Relaxed structures from a DFT study of self-trapped holes (a peroxide at charge +2) in amorphous InGaZnO4 of low density (5.53 g/cm³)

They can include metastable forms and reference structures, such as a clean host or a free molecule. Learned potentials proposed many of the starting structures, and made any amorphous part.

A periodic cell (24 Ga, 24 In, 96 O and 24 Zn atoms, charge +2), relaxed in r2SCAN:
168
Lattice="13.19 0 0 0 13.19 0 0 0 13.19" pbc="T T T"
O 1.631 3.701 0.018
In 8.025 4.714 0.227
O 5.687 0.881 0.3
Zn 8.664 7.563 0.342
O 11.319 11.704 0.336
In 11.403 4.625 0.416
Ga 3.235 7.204 0.443
Zn 12.231 7.83 0.511
Zn 9.376 12.503 0.547
O 0.36 0.716 0.562
Ga 5.97 9.362 0.563
O 9.887 1.155 0.71
O 4.408 3.697 0.678
O 10.137 8.733 0.683
O 4.795 7.983 1.046
O 7.423 2.981 1.269
Zn 11.742 1.184 1.464
O 7.706 6.396 1.579
O 0.672 11.171 1.558
O 9.769 4.654 1.748
Zn 1.435 4.493 1.779
O 2.402 6.288 1.784
O 3.371 12.621 1.807
O 12.754 4.713 2.042
Ga 12.091 11.298 1.99
O 8.765 11.468 2.005
Zn 1.489 12.978 1.964
In 6.446 1.266 2.186
O 13.061 7.871 2.209
O 6.808 9.187 2.257
In 9.193 2.67 2.464
Ga 4.242 3.821 2.486
In 9.104 9.529 2.574
In 5.999 7.098 2.661
O 11.618 12.846 2.909
O 11.246 2.439 2.985
Ga 1.354 7.14 3.035
O 2.551 3.596 3.082
O 5.24 5.228 3.12
O 11.177 10.182 3.147
O 6.1 12.579 3.11
O 8.194 1.118 3.348
O 5.422 2.655 3.419
In 9.141 5.882 3.424
O 9.817 7.822 3.449
Ga 4.293 12.356 3.36
O 0.915 0.83 3.509
Zn 11.715 8.297 3.518
Ga 11.999 4.062 3.576
In 8.121 12.341 3.799
Ga 6.099 9.961 3.855
Zn 12.29 1.101 4.108
O 4.428 10.672 4.059
O 8.355 3.929 4.17
Ga 6.533 4.421 4.247
O 2.196 8.32 4.191
O 0.95 5.885 4.43
O 7.201 6.32 4.399
O 3.726 0.503 4.476
O 10.909 5.221 4.468
O 5.439 8.329 4.539
O 7.769 10.339 4.503
Zn 11.1 11.686 4.48
Zn 1.664 4.109 4.707
Ga 2.012 0.981 4.896
O 13.036 3.292 4.966
Zn 3.599 9.206 5.104
O 12.519 7.987 5.284
In 4.776 2.083 5.371
O 9.454 12.086 5.467
Zn 1.311 7.413 5.621
Zn 12.006 6.159 5.721
O 5.812 3.804 5.829
Ga 6.529 7.43 5.762
O 12.363 11.188 5.784
O 11.687 1.067 5.939
O 2.525 2.616 5.869
Zn 8.984 3.749 6.151
O 1.692 13.046 6.307
Ga 12.223 2.748 6.556
O 7.917 8.305 6.62
In 12.083 9.358 6.681
In 8.384 10.457 6.699
In 9.983 0.325 6.933
O 4.957 0.887 7.04
O 8.647 1.941 6.974
O 8.109 5.325 7.003
O 3.44 9.572 7.049
O 5.454 6.741 7.051
O 10.762 3.665 7.191
O 6.486 11.206 7.154
Zn 6.204 4.968 7.322
O 10.654 6.707 7.252
In 0.052 12.227 7.301
O 12.991 5.327 7.364
Ga 8.843 6.933 7.478
O 1.368 7.583 7.476
O 10.234 9.645 7.542
Ga 1.958 2.913 7.66
In 3.19 13.121 7.725
O 0.227 2.337 7.946
Zn 4.989 10.382 8.014
Ga 11.295 5.181 8.096
Ga 2.037 9.16 8.142
O 0.314 10.129 8.097
Zn 6.789 12.782 8.142
O 2.385 4.592 8.163
O 8.815 12.261 8.25
Ga 1.217 5.996 8.393
O 11.571 13.017 8.428
Zn 5.153 2.118 8.565
O 3.086 1.872 8.768
Zn 5.061 7.458 8.781
O 5.46 4.009 8.899
In 8.249 2.247 8.979
O 3.91 11.698 8.972
O 1.299 12.796 9.002
Ga 10.342 8.823 9.184
O 6.574 1.074 9.284
O 8.984 7.609 9.291
Zn 3.758 4.876 9.543
O 3.373 6.793 9.463
In 12.975 0.968 9.607
O 8.266 4.181 9.641
O 5.517 9.278 9.59
O 11.926 8.019 9.735
O 11.274 5.178 9.92
O 6.194 6.405 10.02
O 1.944 9.151 10.006
O 6.925 9.677 9.968
In 10.035 12.417 10.007
O 0.884 6.33 10.238
O 9.393 1.231 10.312
Ga 6.599 4.648 10.273
In 13.042 9.755 10.264
O 10.81 10.344 10.264
Ga 2.854 1.863 10.642
In 2.573 11.735 10.553
Ga 12.301 6.481 10.74
Zn 9.545 5.099 10.777
In 7.481 7.746 10.789
Ga 2.368 7.393 10.903
O 1.024 1.975 10.971
O 3.632 3.488 10.98
O 11.674 0.366 11.174
O 3.418 0.342 11.418
O 0.602 11.396 11.37
Zn 7.248 10.756 11.701
O 9.003 11.592 11.895
In 10.314 1.931 11.997
O 6.545 4.116 11.993
O 8.601 6.357 11.971
O 3.349 6.079 12.168
O 9.741 3.912 12.326
O 12.584 9.248 12.391
In 10.571 10.114 12.391
O 3.11 10.984 12.43
O 11.945 6.322 12.527
Zn 12.755 12.612 12.471
Ga 3.262 4.298 12.58
O 2.086 8.231 12.611
O 7.37 8.82 12.618
Ga 0.602 2.285 12.742
Zn 5.851 2.656 12.926
O 12.048 2.747 12.977
O 5.869 11.024 13.033
In 1.333 10.135 13.074
In 4.352 12.524 13.127

A periodic cell (24 Ga, 24 In, 96 O and 24 Zn atoms, charge +2), relaxed in HSE06:
168
Lattice="13.19 0 0 0 13.19 0 0 0 13.19" pbc="T T T"
O 1.633 3.692 0.024
In 8.024 4.705 0.227
O 5.695 0.876 0.314
Zn 8.661 7.558 0.329
O 11.329 11.697 0.334
In 11.395 4.619 0.418
Ga 3.242 7.213 0.44
Zn 12.254 7.826 0.503
Zn 9.38 12.486 0.539
O 0.351 0.725 0.557
Ga 5.977 9.351 0.563
O 9.892 1.141 0.697
O 4.404 3.7 0.674
O 10.121 8.751 0.66
O 4.807 7.974 1.049
O 7.432 2.982 1.278
Zn 11.73 1.175 1.466
O 0.679 11.172 1.535
O 7.709 6.385 1.57
O 9.767 4.651 1.749
Zn 1.433 4.521 1.772
O 2.395 6.319 1.78
O 3.382 12.624 1.807
O 12.744 4.701 2.03
Ga 12.105 11.3 1.985
O 8.775 11.469 2.021
Zn 1.494 12.985 1.96
In 6.452 1.274 2.19
O 13.059 7.87 2.213
O 6.821 9.176 2.252
In 9.188 2.68 2.479
Ga 4.247 3.823 2.48
In 9.126 9.537 2.552
In 6.012 7.088 2.651
O 11.641 12.844 2.91
O 11.239 2.451 2.976
Ga 1.36 7.165 3.039
O 2.558 3.624 3.07
O 5.263 5.22 3.102
O 11.188 10.19 3.143
O 6.105 12.605 3.123
O 8.204 1.11 3.327
O 5.406 2.643 3.411
In 9.138 5.887 3.41
O 9.81 7.826 3.415
Ga 4.305 12.358 3.358
O 0.924 0.82 3.525
Zn 11.713 8.297 3.518
Ga 11.991 4.077 3.569
Ga 6.106 9.941 3.846
In 8.115 12.343 3.798
O 4.446 10.67 4.04
Zn 12.296 1.125 4.1
O 8.353 3.933 4.175
Ga 6.538 4.428 4.247
O 2.171 8.344 4.209
O 10.904 5.245 4.444
O 0.963 5.893 4.408
O 7.206 6.319 4.39
O 3.725 0.49 4.482
O 5.444 8.318 4.524
O 7.757 10.353 4.505
Zn 11.105 11.697 4.475
Zn 1.654 4.107 4.691
Ga 2.015 0.955 4.912
O 13.019 3.306 4.96
Zn 3.591 9.225 5.095
O 12.491 7.996 5.306
In 4.754 2.091 5.356
O 9.447 12.084 5.464
Zn 1.283 7.394 5.62
Zn 11.937 6.181 5.749
O 5.793 3.805 5.809
Ga 6.528 7.425 5.753
O 12.353 11.219 5.807
O 11.659 1.09 5.921
O 2.509 2.605 5.866
Zn 8.972 3.748 6.178
O 1.697 13.036 6.331
Ga 12.213 2.75 6.548
O 7.921 8.297 6.602
In 12.077 9.392 6.67
In 8.384 10.44 6.676
In 9.996 0.314 6.93
O 4.92 0.92 7.026
O 8.678 1.933 7.013
O 8.089 5.328 7.014
O 5.459 6.752 7.049
O 3.435 9.587 7.05
O 10.77 3.683 7.183
O 6.52 11.194 7.194
Zn 6.178 4.967 7.311
O 10.627 6.69 7.278
In 0.07 12.213 7.329
O 12.978 5.356 7.376
Ga 8.823 6.932 7.492
O 1.405 7.568 7.472
O 10.231 9.635 7.533
Ga 1.951 2.907 7.656
In 3.194 13.136 7.734
O 0.218 2.343 7.939
Zn 4.982 10.398 8.02
Ga 11.296 5.176 8.114
Ga 2.039 9.15 8.136
O 0.312 10.116 8.092
O 2.365 4.583 8.164
Zn 6.856 12.757 8.185
O 8.859 12.266 8.266
Ga 1.214 5.998 8.398
O 11.591 13.032 8.419
Zn 5.161 2.111 8.558
O 3.075 1.875 8.774
Zn 5.057 7.444 8.795
O 5.458 4.004 8.902
In 8.265 2.221 9.005
O 3.888 11.711 8.973
O 1.294 12.808 9.014
Ga 10.347 8.828 9.181
O 6.583 1.07 9.277
O 8.971 7.641 9.289
Zn 3.744 4.857 9.538
O 3.373 6.774 9.479
In 12.98 0.981 9.6
O 8.262 4.152 9.647
O 5.511 9.275 9.581
O 11.915 8.02 9.76
O 11.268 5.177 9.931
O 6.21 6.393 10.017
O 1.928 9.126 9.994
O 6.878 9.637 9.984
In 10.064 12.419 10.013
O 0.876 6.331 10.24
O 9.394 1.214 10.342
Ga 6.601 4.636 10.27
In 13.053 9.74 10.265
O 10.829 10.348 10.261
Ga 2.847 1.868 10.646
In 2.575 11.771 10.562
Ga 12.297 6.475 10.748
Zn 9.539 5.069 10.787
In 7.483 7.728 10.791
Ga 2.364 7.387 10.903
O 1.022 1.968 10.976
O 3.623 3.487 10.989
O 11.686 0.372 11.159
O 3.429 0.357 11.424
O 0.611 11.383 11.361
Zn 7.246 10.74 11.706
O 9.015 11.568 11.889
In 10.318 1.926 12.008
O 6.561 4.103 11.989
O 8.598 6.345 11.967
O 3.33 6.077 12.18
O 9.736 3.899 12.341
O 12.598 9.25 12.391
In 10.595 10.116 12.383
O 3.107 11.016 12.423
O 11.946 6.309 12.534
Zn 12.761 12.611 12.46
Ga 3.253 4.299 12.583
O 2.113 8.252 12.604
O 7.358 8.805 12.608
Ga 0.593 2.291 12.742
Zn 5.846 2.657 12.935
O 12.044 2.761 12.952
O 5.861 11.011 13.036
In 1.348 10.144 13.058
In 4.362 12.526 13.134

A periodic cell (24 Ga, 24 In, 96 O and 24 Zn atoms, charge +1, net moment 1 μB), relaxed in r2SCAN:
168
Lattice="13.19 0 0 0 13.19 0 0 0 13.19" pbc="T T T"
O 1.66 3.661 0.019
In 8.032 4.752 0.175
Zn 8.4 7.663 0.219
O 5.618 0.938 0.349
O 11.335 11.697 0.332
In 11.395 4.695 0.376
Zn 12.833 7.736 0.365
Ga 3.132 7.19 0.478
O 0.351 0.734 0.565
O 9.685 8.972 0.626
Ga 5.75 9.396 0.587
Zn 9.446 12.571 0.619
O 9.926 1.249 0.713
O 4.426 3.805 0.687
O 7.419 3.01 1.242
O 4.593 8.049 1.165
Zn 11.767 1.207 1.461
O 7.633 6.411 1.545
O 0.694 11.18 1.607
O 9.761 4.685 1.702
Zn 1.402 4.419 1.781
O 2.369 6.21 1.808
O 3.357 12.589 1.802
O 12.741 4.722 2.029
Ga 12.09 11.293 1.97
Zn 1.481 12.999 1.976
O 8.767 11.557 2.069
In 6.454 1.295 2.198
O 13.126 7.84 2.224
O 6.715 9.193 2.244
In 9.196 2.694 2.416
Ga 4.214 3.854 2.494
In 9.068 9.575 2.552
In 5.955 7.106 2.655
O 11.609 12.818 2.935
O 11.241 2.434 2.977
O 2.533 3.579 3.102
Ga 1.384 7.097 3.087
O 11.183 10.167 3.111
O 5.181 5.253 3.178
O 6.08 12.645 3.171
O 8.199 1.163 3.352
O 5.395 2.675 3.405
In 9.131 5.921 3.371
O 9.805 7.858 3.442
Ga 4.28 12.36 3.363
O 0.896 0.828 3.528
Zn 11.717 8.299 3.482
Ga 11.977 4.052 3.55
In 8.107 12.388 3.844
Ga 6.076 9.952 3.861
Zn 12.255 1.08 4.101
O 8.356 3.952 4.109
O 4.417 10.688 4.091
Ga 6.531 4.423 4.234
O 2.247 8.307 4.19
O 10.905 5.236 4.421
O 7.188 6.325 4.359
O 3.685 0.497 4.472
O 0.937 5.899 4.504
O 7.727 10.37 4.517
Zn 11.114 11.604 4.499
O 5.423 8.333 4.576
Zn 1.647 4.101 4.726
Ga 1.974 0.939 4.933
O 13.025 3.312 4.953
Zn 3.617 9.205 5.145
O 12.52 8.043 5.284
In 4.76 2.064 5.354
O 9.445 12.072 5.486
Zn 12.132 6.132 5.599
Zn 1.277 7.54 5.63
O 5.855 3.748 5.819
Ga 6.53 7.391 5.751
O 11.666 1.1 5.917
O 2.509 2.58 5.879
O 12.163 11.025 5.947
Zn 9.024 3.741 6.071
O 1.657 12.958 6.316
Ga 12.225 2.76 6.549
O 7.917 8.289 6.567
In 8.397 10.438 6.685
In 10.009 0.319 6.94
O 8.678 1.952 6.928
O 8.164 5.332 6.879
In 11.889 9.147 6.878
O 4.919 0.847 7.02
O 5.441 6.627 6.994
O 10.775 3.713 7.149
O 10.75 6.783 7.108
O 3.426 9.57 7.095
Zn 6.303 4.904 7.312
O 13.034 5.31 7.33
O 6.523 11.148 7.302
In 0.024 12.087 7.33
Ga 8.916 6.933 7.393
O 1.384 7.566 7.485
Ga 1.971 2.877 7.67
O 10.077 9.623 7.743
In 3.177 13.057 7.731
O 0.237 2.331 7.933
Ga 11.318 5.249 8.017
O 0.29 10.036 8.129
Zn 4.998 10.311 8.086
O 2.4 4.55 8.173
Ga 2.012 9.137 8.181
Zn 6.859 12.759 8.23
O 8.84 12.327 8.29
Ga 1.248 5.97 8.379
O 11.614 13.055 8.406
Zn 5.158 2.085 8.525
Zn 4.984 7.329 8.7
O 3.092 1.823 8.78
In 8.276 2.281 8.927
O 5.464 3.973 8.862
O 3.969 11.665 9.009
O 1.324 12.719 9.005
O 8.967 7.343 9.192
O 6.601 1.102 9.272
O 5.807 8.991 9.283
O 3.297 6.74 9.446
Zn 3.787 4.838 9.527
Ga 10.033 8.944 9.489
In 13.018 0.96 9.579
O 8.233 4.219 9.564
O 11.239 5.229 9.84
O 11.733 8.135 9.839
O 6.079 6.364 10.053
O 1.953 9.136 10.059
In 10.072 12.499 10.055
O 0.806 6.379 10.187
O 9.476 1.337 10.255
Ga 6.585 4.639 10.258
In 13.018 9.804 10.306
O 11.078 10.65 10.29
In 7.431 7.793 10.636
In 2.613 11.708 10.581
Ga 2.893 1.845 10.658
Zn 9.478 5.234 10.67
Ga 12.213 6.55 10.676
Ga 2.29 7.36 10.906
O 8.841 9.388 10.852
O 1.067 1.968 10.954
O 3.656 3.482 10.992
O 11.732 0.48 11.183
O 3.439 0.313 11.439
O 0.687 11.431 11.44
O 8.482 6.373 11.933
In 10.336 2.016 11.977
O 6.569 4.067 11.959
O 9.058 11.859 11.991
Zn 7.566 10.658 12.092
O 9.768 4.012 12.242
O 3.271 6.113 12.165
In 10.504 10.108 12.309
O 12.572 9.297 12.439
O 3.219 10.882 12.438
O 12.075 6.333 12.492
O 6.901 8.729 12.508
Zn 12.714 12.613 12.455
Ga 3.259 4.315 12.574
Ga 0.591 2.281 12.709
O 1.861 8.158 12.7
Zn 5.845 2.687 12.95
O 12.069 2.818 12.961
In 1.363 10.199 13.105
In 4.388 12.517 13.143
O 5.956 11.101 13.162

A periodic cell (24 Ga, 24 In, 96 O and 24 Zn atoms, charge +1, net moment 1 μB), relaxed in HSE06:
168
Lattice="13.19 0 0 0 13.19 0 0 0 13.19" pbc="T T T"
O 1.661 3.648 0.032
In 8.032 4.738 0.184
Zn 8.437 7.649 0.229
O 5.65 0.917 0.345
O 11.345 11.68 0.332
In 11.389 4.679 0.384
Zn 12.725 7.751 0.391
Ga 3.142 7.194 0.472
O 0.345 0.734 0.563
O 9.726 8.967 0.618
Ga 5.776 9.372 0.575
Zn 9.455 12.552 0.618
O 9.934 1.233 0.717
O 4.417 3.771 0.688
O 4.625 8.024 1.148
O 7.429 3.004 1.249
Zn 11.764 1.192 1.473
O 7.647 6.397 1.54
O 0.701 11.171 1.582
O 9.761 4.675 1.71
Zn 1.405 4.449 1.774
O 2.347 6.251 1.804
O 3.374 12.603 1.795
O 12.734 4.709 2.021
Ga 12.105 11.289 1.968
Zn 1.488 12.995 1.971
O 8.774 11.548 2.083
In 6.459 1.296 2.195
O 13.092 7.843 2.231
O 6.732 9.179 2.232
In 9.195 2.692 2.428
Ga 4.222 3.84 2.493
In 9.089 9.576 2.531
In 5.971 7.09 2.638
O 11.638 12.819 2.93
O 11.237 2.442 2.976
O 2.539 3.616 3.101
O 5.213 5.235 3.145
Ga 1.361 7.118 3.086
O 11.188 10.179 3.117
O 6.085 12.658 3.172
O 8.205 1.147 3.329
O 5.383 2.65 3.399
In 9.13 5.917 3.363
O 9.789 7.857 3.415
Ga 4.291 12.363 3.356
O 0.912 0.816 3.541
Ga 11.972 4.063 3.548
Zn 11.701 8.307 3.503
Ga 6.08 9.931 3.839
In 8.096 12.383 3.841
Zn 12.271 1.101 4.099
O 8.354 3.948 4.114
O 4.43 10.682 4.055
Ga 6.538 4.424 4.232
O 2.198 8.326 4.201
O 7.19 6.319 4.347
O 10.9 5.254 4.397
O 3.689 0.484 4.479
O 0.917 5.909 4.487
O 5.42 8.319 4.546
O 7.713 10.374 4.51
Zn 11.106 11.63 4.489
Zn 1.631 4.109 4.717
Ga 1.985 0.926 4.945
O 13.009 3.318 4.952
Zn 3.598 9.217 5.107
In 4.742 2.069 5.343
O 12.484 8.059 5.32
O 9.428 12.07 5.485
Zn 12.061 6.155 5.633
Zn 1.242 7.513 5.635
Ga 6.521 7.387 5.731
O 5.825 3.752 5.795
O 11.65 1.104 5.908
O 2.497 2.58 5.878
O 12.173 11.093 5.947
Zn 9.008 3.731 6.102
O 1.668 12.968 6.34
Ga 12.217 2.753 6.547
O 7.915 8.276 6.539
In 8.382 10.409 6.648
In 10.017 0.307 6.939
O 8.128 5.316 6.889
In 11.892 9.238 6.854
O 4.88 0.885 7.015
O 8.698 1.94 6.966
O 5.444 6.652 6.99
O 10.705 6.732 7.117
O 3.409 9.592 7.065
O 10.782 3.71 7.151
Zn 6.258 4.905 7.295
O 13.017 5.341 7.348
O 6.563 11.147 7.313
In 0.04 12.114 7.347
Ga 8.887 6.913 7.387
O 1.436 7.554 7.484
Ga 1.966 2.883 7.668
O 10.074 9.627 7.718
In 3.175 13.085 7.753
O 0.232 2.34 7.93
Ga 11.309 5.235 8.037
Zn 4.972 10.357 8.016
O 0.289 10.048 8.112
O 2.375 4.553 8.185
Ga 2.011 9.144 8.164
O 8.884 12.352 8.321
Zn 6.917 12.738 8.264
Ga 1.232 5.979 8.391
O 11.635 13.079 8.402
Zn 5.167 2.089 8.527
Zn 4.99 7.293 8.722
O 3.081 1.839 8.79
O 5.454 3.985 8.874
In 8.289 2.249 8.957
O 3.933 11.666 9.002
O 1.319 12.746 9.018
O 8.946 7.378 9.165
O 6.604 1.099 9.268
O 5.806 9.022 9.289
Zn 3.757 4.821 9.544
O 3.31 6.733 9.487
Ga 10.036 8.942 9.466
In 13.022 0.979 9.581
O 8.23 4.183 9.581
O 11.237 5.231 9.856
O 11.725 8.138 9.853
O 1.932 9.13 10.034
O 6.125 6.374 10.058
In 10.104 12.507 10.063
O 0.796 6.391 10.195
O 9.475 1.325 10.296
Ga 6.588 4.636 10.26
In 13.021 9.796 10.296
O 11.093 10.655 10.282
In 2.609 11.736 10.588
Ga 2.885 1.846 10.664
Zn 9.488 5.16 10.699
Ga 12.205 6.554 10.689
In 7.488 7.757 10.671
Ga 2.287 7.368 10.91
O 8.869 9.374 10.853
O 1.065 1.965 10.965
O 3.65 3.473 11.008
O 11.747 0.482 11.178
O 3.451 0.322 11.438
O 0.688 11.415 11.427
O 8.521 6.349 11.947
In 10.344 1.996 12
O 6.574 4.072 11.964
O 9.073 11.84 11.989
Zn 7.569 10.652 12.071
O 3.255 6.093 12.185
O 9.761 3.976 12.276
In 10.513 10.108 12.291
O 12.582 9.29 12.43
O 3.205 10.919 12.432
O 12.042 6.325 12.502
O 6.939 8.715 12.51
Zn 12.721 12.604 12.45
Ga 3.254 4.304 12.586
Ga 0.586 2.281 12.716
O 1.927 8.191 12.671
O 12.069 2.824 12.944
Zn 5.85 2.681 12.954
In 1.37 10.193 13.083
O 5.942 11.069 13.129
In 4.401 12.516 13.141
